Relaxed structures from a DFT study of interstitial H in a stack of amorphous Al2O3 between Ru(0001) electrodes

They can include metastable forms and reference structures, such as a clean host or a free molecule. Learned potentials proposed many of the starting structures, and made any amorphous part.

A periodic cell (Al56HO84Ru75), relaxed in r2SCAN:
216
Lattice="9.7515 0 0 0.3751 9.7442 0 0.039 -0.5959 27.3026" pbc="T T T"
Ru 3.358 0.393 0.028
Ru 8.591 1.685 0.011
Ru 1.451 2.342 0.039
Ru 4.03 2.939 0.017
Ru 9.366 4.248 0.008
Ru 2.161 4.98 0.044
Ru 0.348 6.822 0.025
Ru 2.968 7.539 0
Ru 5.541 8.192 0.045
Ru 5.969 1.014 0.061
Ru 8.196 3.188 2.046
Ru 6.338 5.149 2.029
Ru 7.466 0.588 2.076
Ru 0.322 1.227 2.06
Ru 2.956 1.898 2.112
Ru 5.575 2.563 2.079
Ru 1.047 3.832 2.125
Ru 3.704 4.482 2.089
Ru 8.958 5.792 2.077
Ru 1.825 6.46 2.075
Ru 4.442 7.075 2.074
Ru 7.088 7.74 2.052
Ru 9.712 8.382 2.061
Ru 2.572 9.047 2.052
Ru 5.202 9.681 2.075
Ru 3.325 0.371 4.215
Ru 5.96 1.039 4.219
Ru 8.589 1.678 4.213
Ru 1.436 2.288 4.225
Ru 4.118 2.968 4.203
Ru 6.708 3.628 4.207
Ru 9.309 4.281 4.224
Ru 2.197 4.957 4.202
Ru 4.85 5.587 4.206
Ru 7.453 6.225 4.223
Ru 0.312 6.877 4.219
Ru 2.958 7.541 4.202
Ru 5.581 8.172 4.213
Ru 8.215 8.825 4.215
Ru 1.078 9.472 4.23
H 2.571 3.421 5.279
Ru 4.82 -0.055 6.323
Ru 6.329 5.133 6.341
Ru 1.811 6.46 6.336
Ru 7.445 0.608 6.363
Ru 0.313 1.236 6.394
Ru 2.959 1.857 6.433
Ru 5.606 2.534 6.355
Ru 8.215 3.193 6.386
Ru 1.031 3.847 6.416
Ru 3.725 4.519 6.385
Ru 8.961 5.784 6.37
Ru 4.452 7.078 6.371
Ru 7.072 7.725 6.388
Ru 9.708 8.38 6.379
Ru 2.572 9.047 6.388
Ru 5.902 0.989 8.415
Ru 8.58 1.615 8.446
Ru 4.095 3.001 8.417
Ru 6.675 3.623 8.407
Ru 2.225 4.957 8.43
Ru 4.832 5.614 8.42
Ru 7.464 6.233 8.432
Ru 2.912 7.479 8.412
Ru 5.552 8.175 8.44
Ru 8.221 8.797 8.409
Ru 1.114 9.454 8.426
Ru 3.318 0.35 8.466
Ru 1.467 2.303 8.48
Ru 9.345 4.309 8.482
Ru 0.325 6.867 8.45
O 4.777 -0.066 9.94
O 6.236 3.411 10.295
O 8.635 1.124 10.49
Al 2.676 4.016 10.673
Al 7.814 7.211 10.81
O 1.556 2.511 11.045
Al 9.524 2.49 11.11
O 8.917 4.189 11.108
Al 7.096 4.437 11.373
O 7.277 8.798 11.356
O 6.573 6.127 11.644
Al 5.248 -0.066 11.67
O 3.979 3.641 11.894
Al 7.873 0.484 11.983
O 1.856 5.047 11.959
O 9.076 6.775 12.148
Al 9.892 5.214 12.213
O 3.917 1.055 12.443
O 6.311 1.216 12.36
Al 2.338 1.806 12.463
O 9.114 1.958 12.783
Al 5.317 2.664 12.762
O 4.923 8.451 12.784
O 6.882 3.652 12.927
Al 5.682 6.846 13.018
O 1.609 0.365 13.195
Al 3.095 4.576 13.248
O 9 9.246 13.299
O 4.267 5.946 13.477
Al 3.279 -0.29 13.681
Al 8.74 7.581 13.735
O 2.348 2.933 13.791
O 9.456 4.502 13.8
Al 9.731 0.678 14.024
Al 8.161 3.213 14.164
O 7.038 7.209 14.221
O 4.836 3.192 14.422
O 2.325 5.249 14.753
O 9.993 7.009 14.889
O 3.251 8.179 14.946
O 8.528 1.643 15.105
Al 0.616 5.231 15.144
O 3.678 0.739 15.183
Al 3.321 2.508 15.248
Al 3.617 6.404 15.198
O 0.548 -0.129 15.556
O 7.338 4.026 15.598
O 5.26 5.956 15.826
Al 5.548 4.147 15.884
Al 6.636 7.312 16.004
Al 1.209 7.923 16.099
O 1.866 2.328 16.418
O 7.941 8.658 16.419
Al 3.841 9.209 16.374
Al 7.733 0.708 16.465
O 3.951 3.569 16.622
O 9.771 4.769 16.644
O 6.223 1.426 16.839
O 2.562 6.809 16.755
Al 0.879 0.994 16.872
O 5.296 8.359 16.874
Al 8.12 4.596 17.154
O 7.51 6.359 17.341
O 2.126 -0.176 17.592
O 0.453 8.019 17.717
O 9.073 1.193 17.751
Al 2.674 3.099 17.812
O 6.176 3.998 17.808
Al 8.51 7.682 18.109
Al 5.633 2.286 18.169
Al 2.974 6.262 18.35
Al 5.639 7.891 18.544
O 3.903 1.975 18.65
O 4.718 6.367 18.607
O 8.624 3.95 18.836
O 2.543 4.645 18.815
O 1.24 2.563 18.998
O 7.219 8.582 19.02
Al 1.527 8.752 18.977
Al 9.214 2.267 19.213
Al 5.624 4.998 19.163
O 6.62 1.677 19.611
O 2.542 7.434 19.576
O 4.9 8.925 19.735
O 9.039 6.805 19.766
Al 1.657 3.878 20.14
O 10.042 9.17 20.144
Al 8.51 5.143 20.232
O 6.746 5.866 20.176
Al 6.128 0.015 20.268
Al 3.418 1.468 20.265
O 5.023 3.842 20.275
O 2.241 0.16 20.478
Al 3.575 8.239 20.815
Al 6.256 2.881 20.936
O 9.413 1.83 21.034
Al 8.894 8.074 21.061
O 2.691 2.876 21.151
O 7.772 3.814 21.201
O 0.524 4.761 21.158
O 4.819 1.021 21.293
Al 0.711 0.375 21.549
O 7.261 -0.423 21.571
O 4.878 7.305 21.804
Al 6.298 6.223 21.852
O 7.96 6.784 22.287
O 2.588 8.066 22.313
Al 8.419 2.611 22.364
O 6.494 2.369 22.607
O 9.887 8.803 22.576
Al 2.648 2.725 22.886
Al 0.596 4.799 22.948
O 1.645 1.277 23.016
Al 5.028 0.94 23.063
O 5.953 5.062 23.137
Al 7.943 -0.16 23.333
Al 4.123 7.743 23.404
O 4.21 2.438 23.585
O 9.112 3.763 23.568
O 2.144 4.243 23.579
Al 1.449 7.77 23.645
O 3.78 -0.224 23.72
O 8.666 1.394 23.701
O 0.402 6.345 23.728
Al 5.657 3.45 23.888
O 6.287 0.215 23.97
Al 8.462 6.703 24.005
O 2.967 6.762 24.368
O 5.626 7.433 24.369
Al 2.278 0.404 24.451
O 8.274 8.307 24.661
Al 5.929 5.797 24.885
Al 8.562 2.683 25
Al 2.886 5.122 25.034
O 1.513 8.944 24.963
O 4.632 4.6 25.11
O 6.814 3.042 25.15
O 7.651 5.704 25.15
Al 6.55 8.736 25.205
O 2.826 1.341 25.821
Ru 1.125 8.851 27.22
Ru 6.734 3.013 27.266
Ru 4.829 4.94 27.297
Ru 7.545 5.66 27.285
Ru 8.271 8.266 27.286

A periodic cell (Al56HO84Ru75), relaxed in r2SCAN:
216
Lattice="9.7515 0 0 0.3751 9.7442 0 0.039 -0.5959 27.3026" pbc="T T T"
Ru 3.339 0.389 0.026
Ru 8.571 1.683 0.016
Ru 1.423 2.337 0.034
Ru 4.02 2.939 0.011
Ru 9.346 4.254 0.007
Ru 2.139 4.985 0.039
Ru 0.33 6.823 0.031
Ru 2.947 7.54 0.005
Ru 5.524 8.193 0.046
Ru 5.949 1.013 0.063
Ru 6.317 5.149 2.031
Ru 7.446 0.589 2.08
Ru 0.297 1.224 2.063
Ru 2.943 1.874 2.099
Ru 5.558 2.56 2.083
Ru 8.174 3.189 2.052
Ru 1 3.835 2.115
Ru 3.705 4.497 2.075
Ru 8.94 5.791 2.084
Ru 1.804 6.461 2.077
Ru 4.423 7.073 2.077
Ru 7.068 7.74 2.056
Ru 9.693 8.381 2.067
Ru 2.553 9.048 2.058
Ru 5.181 9.681 2.079
H 2.553 3.403 3.189
Ru 3.305 0.369 4.227
Ru 5.939 1.038 4.227
Ru 8.569 1.677 4.22
Ru 6.686 3.628 4.213
Ru 9.288 4.28 4.235
Ru 4.829 5.586 4.216
Ru 7.431 6.224 4.228
Ru 0.292 6.876 4.225
Ru 2.936 7.541 4.207
Ru 5.56 8.171 4.218
Ru 8.194 8.824 4.22
Ru 1.055 9.473 4.237
Ru 1.412 2.287 4.277
Ru 4.101 2.966 4.253
Ru 2.174 4.96 4.252
Ru 4.8 -0.059 6.329
Ru 6.308 5.132 6.348
Ru 1.791 6.459 6.344
Ru 7.426 0.607 6.367
Ru 0.294 1.238 6.4
Ru 2.933 1.88 6.414
Ru 5.585 2.537 6.36
Ru 8.191 3.191 6.391
Ru 1.038 3.839 6.399
Ru 3.685 4.501 6.368
Ru 8.939 5.784 6.377
Ru 4.431 7.079 6.375
Ru 7.05 7.724 6.391
Ru 9.686 8.381 6.385
Ru 2.549 9.046 6.393
Ru 5.88 0.987 8.417
Ru 4.062 3.004 8.408
Ru 6.654 3.622 8.415
Ru 2.206 4.952 8.427
Ru 4.806 5.607 8.416
Ru 7.443 6.23 8.435
Ru 2.895 7.479 8.417
Ru 5.531 8.173 8.444
Ru 8.202 8.797 8.415
Ru 1.089 9.456 8.432
Ru 3.305 0.354 8.457
Ru 8.564 1.616 8.451
Ru 1.458 2.308 8.473
Ru 9.328 4.309 8.473
Ru 0.301 6.867 8.457
O 4.766 -0.069 9.943
O 6.265 3.402 10.31
O 8.647 1.129 10.494
Al 2.692 4.013 10.671
Al 7.834 7.215 10.809
O 1.567 2.51 11.047
Al 9.536 2.492 11.117
O 8.938 4.193 11.108
O 7.288 8.803 11.345
Al 7.119 4.441 11.376
O 6.594 6.13 11.644
Al 5.252 -0.063 11.667
O 3.998 3.643 11.891
Al 7.88 0.485 11.982
O 1.876 5.048 11.957
O 9.095 6.778 12.148
Al 9.913 5.217 12.213
O 3.921 1.048 12.438
O 6.318 1.218 12.358
Al 2.345 1.801 12.464
O 9.127 1.962 12.788
Al 5.339 2.674 12.757
O 4.941 8.45 12.787
O 6.903 3.657 12.931
Al 5.7 6.847 13.018
O 1.618 0.362 13.198
Al 3.114 4.575 13.246
O 9.007 9.248 13.299
O 4.285 5.946 13.476
Al 3.292 -0.291 13.68
Al 8.757 7.581 13.737
O 2.364 2.933 13.788
O 9.474 4.505 13.8
Al 9.741 0.676 14.026
Al 8.18 3.214 14.167
O 7.056 7.207 14.222
O 4.852 3.195 14.419
O 2.343 5.248 14.751
O 10.011 7.01 14.89
O 3.264 8.178 14.947
O 8.542 1.643 15.108
Al 0.635 5.232 15.145
O 3.694 0.738 15.181
Al 3.337 2.508 15.246
Al 3.633 6.404 15.198
O 0.558 -0.13 15.556
O 7.354 4.025 15.601
O 5.276 5.955 15.826
Al 5.563 4.146 15.884
Al 6.652 7.31 16.004
Al 1.228 7.923 16.101
O 1.88 2.327 16.416
O 7.956 8.657 16.421
Al 3.857 9.21 16.373
Al 7.748 0.707 16.467
O 3.967 3.566 16.62
O 9.789 4.768 16.643
O 6.237 1.423 16.84
O 2.577 6.805 16.753
Al 0.893 0.993 16.87
O 5.312 8.358 16.873
Al 8.137 4.596 17.155
O 7.526 6.357 17.342
O 2.14 -0.179 17.588
O 0.469 8.018 17.718
O 9.088 1.192 17.753
Al 2.687 3.099 17.81
O 6.187 3.996 17.811
Al 8.525 7.683 18.11
Al 5.644 2.284 18.168
Al 2.987 6.263 18.35
Al 5.653 7.89 18.543
O 4.731 6.367 18.605
O 3.914 1.976 18.65
O 8.637 3.949 18.837
O 2.556 4.645 18.815
O 1.255 2.564 18.999
O 7.231 8.581 19.021
Al 1.539 8.754 18.979
Al 9.23 2.267 19.213
Al 5.634 4.997 19.163
O 6.622 1.676 19.614
O 2.553 7.433 19.576
O 4.911 8.923 19.731
O 9.05 6.803 19.767
Al 1.67 3.881 20.141
O 10.05 9.166 20.145
Al 8.52 5.142 20.232
O 6.756 5.865 20.176
Al 6.134 0.014 20.269
Al 3.425 1.47 20.264
O 5.03 3.845 20.278
O 2.247 0.161 20.468
Al 3.585 8.242 20.812
Al 6.265 2.884 20.935
O 9.423 1.827 21.034
Al 8.9 8.073 21.06
O 2.7 2.877 21.153
O 7.782 3.813 21.2
O 0.534 4.76 21.159
O 4.819 1.012 21.297
Al 0.72 0.37 21.548
O 7.268 -0.423 21.571
O 4.884 7.306 21.805
Al 6.304 6.223 21.852
O 7.964 6.784 22.289
O 2.593 8.079 22.31
Al 8.427 2.607 22.363
O 6.498 2.369 22.605
O 9.891 8.8 22.576
Al 2.652 2.724 22.887
Al 0.6 4.797 22.949
O 1.651 1.274 23.012
Al 5.03 0.939 23.066
O 5.957 5.062 23.136
Al 7.947 -0.163 23.333
Al 4.127 7.747 23.404
O 4.214 2.437 23.587
O 9.114 3.761 23.568
O 2.146 4.24 23.583
Al 1.453 7.769 23.641
O 3.784 -0.222 23.73
O 8.669 1.392 23.702
O 0.405 6.344 23.727
Al 5.661 3.45 23.885
O 6.29 0.214 23.968
Al 8.465 6.703 24.007
O 2.968 6.761 24.356
O 5.627 7.433 24.371
Al 2.276 0.402 24.451
O 8.276 8.307 24.664
Al 5.931 5.797 24.884
Al 8.562 2.68 25
Al 2.886 5.126 25.034
O 1.512 8.941 24.962
O 4.632 4.603 25.109
O 6.813 3.041 25.15
O 7.652 5.704 25.152
Al 6.55 8.737 25.206
O 2.809 1.344 25.823
Ru 1.105 8.85 27.222
Ru 6.717 3.01 27.268
Ru 4.812 4.941 27.292
Ru 7.527 5.66 27.288
Ru 8.254 8.267 27.292

A periodic cell (Al56HO84Ru75), relaxed in r2SCAN:
216
Lattice="9.7515 0 0 0.3751 9.7442 0 0.039 -0.5959 27.3026" pbc="T T T"
Ru 3.349 0.389 0.028
Ru 8.583 1.68 0.009
Ru 1.443 2.341 0.042
Ru 4.021 2.938 0.024
Ru 9.359 4.244 0.009
Ru 2.151 4.974 0.041
Ru 0.341 6.821 0.024
Ru 2.957 7.538 0
Ru 5.531 8.19 0.044
Ru 5.958 1.011 0.06
Ru 8.188 3.184 2.045
Ru 6.325 5.142 2.025
Ru 7.076 7.738 2.045
Ru 7.457 0.59 2.07
Ru 0.316 1.229 2.061
Ru 2.945 1.898 2.121
Ru 5.563 2.56 2.084
Ru 1.043 3.827 2.131
Ru 3.689 4.478 2.096
Ru 8.951 5.786 2.075
Ru 1.822 6.448 2.073
Ru 4.432 7.07 2.074
Ru 9.707 8.383 2.052
Ru 2.564 9.045 2.053
Ru 5.192 9.68 2.075
Ru 3.314 0.372 4.218
Ru 5.954 1.032 4.22
Ru 8.577 1.676 4.213
Ru 1.45 2.313 4.249
Ru 4.074 2.974 4.225
Ru 6.697 3.629 4.206
Ru 9.313 4.264 4.224
Ru 2.194 4.921 4.227
Ru 4.834 5.573 4.209
Ru 7.414 6.198 4.198
Ru 0.341 6.866 4.195
Ru 2.946 7.539 4.202
Ru 5.566 8.171 4.21
Ru 8.198 8.858 4.191
Ru 1.08 9.478 4.228
H 8.575 7.305 5.263
Ru 4.812 -0.06 6.322
Ru 6.312 5.122 6.346
Ru 1.81 6.448 6.338
Ru 7.436 0.61 6.368
Ru 0.311 1.237 6.392
Ru 2.945 1.882 6.406
Ru 5.593 2.534 6.35
Ru 8.207 3.189 6.387
Ru 1.051 3.837 6.391
Ru 3.691 4.496 6.36
Ru 8.958 5.751 6.394
Ru 4.442 7.077 6.369
Ru 7.033 7.729 6.414
Ru 9.72 8.4 6.403
Ru 2.561 9.046 6.388
Ru 5.893 0.987 8.414
Ru 8.574 1.614 8.448
Ru 4.074 3 8.401
Ru 6.665 3.617 8.409
Ru 2.219 4.947 8.424
Ru 4.817 5.606 8.411
Ru 7.451 6.222 8.44
Ru 2.903 7.478 8.413
Ru 8.209 8.802 8.422
Ru 1.109 9.456 8.434
Ru 3.317 0.354 8.452
Ru 1.47 2.306 8.466
Ru 9.34 4.308 8.48
Ru 0.321 6.862 8.461
Ru 5.535 8.169 8.452
O 4.774 -0.061 9.941
O 6.257 3.408 10.301
O 8.647 1.128 10.491
Al 2.688 4.016 10.672
Al 7.83 7.213 10.811
O 1.567 2.51 11.046
Al 9.537 2.49 11.117
O 8.933 4.188 11.109
O 7.29 8.803 11.347
Al 7.113 4.438 11.375
O 6.59 6.129 11.646
Al 5.257 -0.062 11.666
O 3.992 3.644 11.893
Al 7.883 0.487 11.983
O 1.87 5.049 11.958
Al 9.906 5.215 12.215
O 9.09 6.776 12.151
O 3.926 1.056 12.444
O 6.321 1.218 12.359
Al 2.347 1.806 12.465
O 9.125 1.957 12.786
Al 5.33 2.669 12.761
O 4.938 8.453 12.78
O 6.896 3.654 12.931
Al 5.694 6.848 13.016
O 1.619 0.366 13.198
Al 3.108 4.578 13.247
O 9.007 9.247 13.3
O 4.28 5.947 13.475
Al 3.293 -0.288 13.681
Al 8.749 7.581 13.737
O 2.359 2.937 13.79
O 9.468 4.502 13.801
Al 9.741 0.676 14.026
Al 8.172 3.215 14.169
O 7.047 7.211 14.223
O 4.847 3.196 14.422
O 2.336 5.253 14.75
O 9.998 7.009 14.893
O 3.274 8.18 14.941
O 8.539 1.644 15.108
Al 0.628 5.232 15.145
O 3.686 0.742 15.184
Al 3.33 2.51 15.248
Al 3.627 6.408 15.195
O 0.556 -0.132 15.557
O 7.348 4.029 15.602
O 5.268 5.959 15.827
Al 5.556 4.15 15.887
Al 6.643 7.315 16.006
Al 1.205 7.922 16.109
O 1.871 2.33 16.416
O 7.948 8.661 16.422
Al 3.846 9.21 16.372
Al 7.74 0.711 16.467
O 3.956 3.572 16.62
O 9.783 4.772 16.646
O 6.231 1.43 16.84
O 2.566 6.816 16.752
Al 0.886 0.996 16.872
O 5.303 8.362 16.875
Al 8.13 4.601 17.155
O 7.518 6.361 17.343
O 2.132 -0.174 17.593
O 0.456 8.023 17.726
O 9.08 1.194 17.753
Al 2.677 3.104 17.81
O 6.177 4.001 17.809
Al 8.513 7.685 18.116
Al 5.635 2.288 18.169
Al 2.975 6.268 18.348
Al 5.641 7.894 18.545
O 3.905 1.979 18.649
O 4.719 6.371 18.606
O 8.627 3.952 18.837
O 2.545 4.65 18.813
O 1.244 2.567 18.998
O 7.22 8.584 19.023
Al 1.531 8.761 18.984
Al 9.219 2.269 19.214
Al 5.623 5.001 19.162
O 6.616 1.679 19.613
O 2.542 7.436 19.576
O 4.9 8.927 19.734
O 9.038 6.806 19.77
Al 1.66 3.884 20.14
O 10.04 9.169 20.149
Al 8.509 5.144 20.233
O 6.745 5.867 20.177
Al 6.125 0.018 20.27
Al 3.415 1.471 20.262
O 5.02 3.846 20.275
O 2.237 0.162 20.469
Al 3.575 8.241 20.813
Al 6.254 2.885 20.936
O 9.414 1.831 21.034
Al 8.89 8.076 21.064
O 2.69 2.879 21.151
O 7.771 3.815 21.201
O 0.524 4.763 21.158
O 4.812 1.019 21.294
O 7.258 -0.421 21.573
Al 0.709 0.374 21.551
O 4.873 7.305 21.802
Al 6.294 6.224 21.853
O 7.954 6.786 22.291
O 2.583 8.077 22.311
Al 8.417 2.61 22.364
O 6.49 2.37 22.606
O 9.882 8.802 22.58
Al 2.645 2.725 22.885
Al 0.592 4.8 22.948
O 1.644 1.275 23.014
Al 5.024 0.941 23.063
O 5.944 5.061 23.135
Al 7.939 -0.16 23.337
Al 4.118 7.746 23.402
O 4.206 2.437 23.586
O 9.107 3.764 23.567
O 2.139 4.242 23.58
Al 1.445 7.771 23.643
O 3.778 -0.222 23.723
O 8.662 1.395 23.702
O 0.397 6.346 23.729
Al 5.652 3.451 23.888
O 6.283 0.216 23.969
Al 8.457 6.704 24.009
O 2.962 6.761 24.361
O 5.622 7.433 24.364
Al 2.274 0.404 24.452
O 8.268 8.308 24.668
Al 5.92 5.798 24.884
Al 8.557 2.686 25
Al 2.88 5.123 25.033
O 1.509 8.944 24.963
O 6.807 3.04 25.15
O 4.626 4.599 25.109
O 7.642 5.7 25.147
Al 6.538 8.737 25.205
O 2.818 1.339 25.825
Ru 1.118 8.85 27.223
Ru 6.726 3.008 27.266
Ru 4.82 4.938 27.296
Ru 7.538 5.656 27.28
Ru 8.264 8.263 27.277

A periodic cell (Al56HO84Ru75), relaxed in r2SCAN:
216
Lattice="9.7515 0 0 0.3751 9.7442 0 0.039 -0.5959 27.3026" pbc="T T T"
Ru 3.346 0.385 0.029
Ru 8.578 1.679 0.013
Ru 1.437 2.337 0.039
Ru 4.017 2.936 0.019
Ru 9.355 4.24 0.008
Ru 2.15 4.977 0.042
Ru 0.338 6.82 0.028
Ru 2.955 7.535 0.004
Ru 5.526 8.187 0.043
Ru 5.96 1.007 0.062
Ru 8.186 3.18 2.044
Ru 6.324 5.143 2.025
Ru 7.075 7.739 2.047
Ru 7.455 0.582 2.075
Ru 0.312 1.224 2.061
Ru 2.941 1.896 2.119
Ru 5.554 2.556 2.077
Ru 1.047 3.824 2.126
Ru 3.686 4.475 2.093
Ru 8.95 5.788 2.075
Ru 1.816 6.448 2.078
Ru 4.429 7.068 2.074
Ru 9.702 8.379 2.06
Ru 2.559 9.043 2.056
Ru 5.189 9.676 2.077
Ru 3.307 0.372 4.219
Ru 5.947 1.037 4.22
Ru 8.577 1.669 4.213
Ru 1.444 2.313 4.249
Ru 4.075 2.97 4.223
Ru 6.668 3.597 4.184
Ru 9.343 4.257 4.207
Ru 2.192 4.917 4.228
Ru 4.82 5.578 4.206
Ru 7.428 6.261 4.198
Ru 0.307 6.883 4.217
Ru 2.946 7.537 4.202
Ru 5.572 8.162 4.213
Ru 8.203 8.82 4.214
Ru 1.066 9.467 4.232
H 7.824 4.718 5.273
Ru 4.809 -0.063 6.323
Ru 1.801 6.449 6.334
Ru 7.437 0.602 6.366
Ru 0.306 1.236 6.392
Ru 2.939 1.881 6.407
Ru 5.581 2.528 6.355
Ru 8.206 3.162 6.412
Ru 1.055 3.833 6.397
Ru 3.689 4.494 6.36
Ru 6.286 5.131 6.365
Ru 8.97 5.8 6.396
Ru 4.438 7.072 6.369
Ru 7.057 7.728 6.393
Ru 9.696 8.378 6.382
Ru 2.557 9.042 6.386
Ru 3.314 0.35 8.449
Ru 5.887 0.981 8.413
Ru 4.069 2.997 8.404
Ru 6.654 3.61 8.418
Ru 2.217 4.948 8.425
Ru 4.812 5.606 8.421
Ru 7.448 6.231 8.44
Ru 2.902 7.476 8.41
Ru 5.537 8.168 8.443
Ru 8.21 8.793 8.414
Ru 1.101 9.453 8.426
Ru 8.575 1.607 8.453
Ru 1.464 2.303 8.47
Ru 9.344 4.306 8.485
Ru 0.314 6.864 8.46
O 4.773 -0.067 9.939
O 6.266 3.398 10.313
O 8.651 1.125 10.496
Al 2.687 4.022 10.673
Al 7.833 7.217 10.811
O 1.566 2.514 11.044
Al 9.536 2.492 11.117
O 8.937 4.194 11.108
O 7.288 8.804 11.349
Al 7.117 4.442 11.376
O 6.592 6.132 11.645
Al 5.255 -0.061 11.666
O 3.994 3.647 11.89
Al 7.881 0.486 11.984
O 1.872 5.052 11.961
Al 9.909 5.219 12.216
O 9.092 6.78 12.151
O 3.924 1.055 12.438
O 6.32 1.22 12.36
Al 2.346 1.806 12.462
O 9.126 1.964 12.789
Al 5.335 2.675 12.755
O 4.938 8.454 12.782
O 6.9 3.659 12.932
Al 5.696 6.851 13.016
O 1.618 0.367 13.196
Al 3.113 4.577 13.248
O 9.007 9.25 13.302
O 4.281 5.95 13.475
Al 3.292 -0.287 13.679
Al 8.752 7.584 13.739
O 2.36 2.936 13.787
O 9.471 4.507 13.802
Al 9.742 0.68 14.026
Al 8.176 3.217 14.168
O 7.05 7.212 14.223
O 4.845 3.202 14.417
O 2.341 5.25 14.753
O 10.005 7.012 14.892
O 3.269 8.182 14.943
O 8.541 1.647 15.109
Al 0.632 5.235 15.146
O 3.689 0.743 15.181
Al 3.332 2.511 15.245
Al 3.629 6.409 15.196
O 0.558 -0.128 15.557
O 7.35 4.029 15.601
O 5.27 5.959 15.826
Al 5.559 4.151 15.883
Al 6.646 7.315 16.005
Al 1.214 7.926 16.106
O 1.874 2.332 16.415
O 7.951 8.661 16.421
Al 3.85 9.213 16.372
Al 7.742 0.712 16.466
O 3.963 3.568 16.62
O 9.784 4.773 16.645
O 6.232 1.429 16.837
O 2.57 6.815 16.752
Al 0.888 0.998 16.871
O 5.306 8.363 16.874
Al 8.132 4.601 17.155
O 7.52 6.362 17.342
O 2.135 -0.173 17.591
O 0.461 8.023 17.722
O 9.082 1.195 17.753
Al 2.68 3.103 17.809
O 6.181 4.001 17.81
Al 8.517 7.686 18.112
Al 5.636 2.289 18.166
Al 2.978 6.268 18.348
Al 5.645 7.893 18.544
O 3.907 1.979 18.649
O 4.722 6.37 18.604
O 8.631 3.953 18.836
O 2.548 4.649 18.812
O 1.247 2.567 18.997
O 7.224 8.585 19.021
Al 1.534 8.76 18.981
Al 9.222 2.27 19.213
Al 5.626 5.001 19.161
O 6.616 1.68 19.611
O 2.545 7.437 19.576
O 4.903 8.925 19.733
O 9.041 6.806 19.768
Al 1.662 3.884 20.138
O 10.042 9.17 20.146
Al 8.511 5.145 20.232
O 6.748 5.869 20.174
Al 6.127 0.019 20.268
Al 3.417 1.472 20.262
O 5.022 3.849 20.276
O 2.239 0.163 20.469
Al 3.578 8.243 20.813
Al 6.256 2.886 20.933
O 9.415 1.831 21.033
Al 8.893 8.077 21.061
O 2.692 2.88 21.151
O 7.772 3.816 21.199
O 0.526 4.763 21.157
O 4.813 1.019 21.293
Al 0.711 0.374 21.549
O 7.261 -0.419 21.571
O 4.876 7.307 21.804
Al 6.296 6.224 21.851
O 7.956 6.787 22.288
O 2.586 8.078 22.31
Al 8.418 2.611 22.362
O 6.49 2.371 22.604
O 9.884 8.804 22.578
Al 2.644 2.726 22.885
Al 0.593 4.8 22.947
O 1.644 1.276 23.013
Al 5.025 0.942 23.062
O 5.946 5.064 23.135
Al 7.941 -0.159 23.334
Al 4.12 7.747 23.403
O 4.206 2.438 23.585
O 9.107 3.765 23.566
O 2.139 4.242 23.581
Al 1.446 7.771 23.642
O 3.778 -0.221 23.723
O 8.662 1.397 23.701
O 0.398 6.347 23.727
Al 5.651 3.452 23.884
O 6.284 0.216 23.967
Al 8.458 6.704 24.006
O 2.962 6.761 24.358
O 5.62 7.434 24.373
Al 2.274 0.403 24.45
O 8.269 8.308 24.663
Al 5.923 5.796 24.884
Al 8.554 2.688 25
Al 2.88 5.125 25.032
O 1.51 8.943 24.963
O 6.805 3.043 25.147
O 4.625 4.601 25.109
O 7.644 5.702 25.148
Al 6.543 8.739 25.204
O 2.816 1.337 25.825
Ru 1.115 8.846 27.224
Ru 6.723 3.005 27.263
Ru 4.817 4.934 27.297
Ru 7.536 5.654 27.282
Ru 8.262 8.26 27.282
